Relaxed structures from a DFT study of gaseous RhCl; name: rhodium monochloride

They can include metastable forms and fragments. An ion may have rearranged or come apart. Learned potentials proposed many of the starting structures.

The neutral form of RhCl (1 Cl and 1 Rh atoms, triplet), relaxed in ωB97X-D3(BJ):
2
pbc="F F F"
Rh 0.732 0.841 0.216
Cl -0.732 -0.841 -0.216

The cation of RhCl (1 Cl and 1 Rh atoms, charge +1, quartet), relaxed in ωB97X-D3(BJ):
2
pbc="F F F"
Rh 0.668 0.804 0.187
Cl -0.668 -0.804 -0.187

The anion of RhCl (1 Cl and 1 Rh atoms, charge -1, doublet), relaxed in ωB97X-D3(BJ):
2
pbc="F F F"
Rh 0.732 0.881 0.205
Cl -0.732 -0.881 -0.205
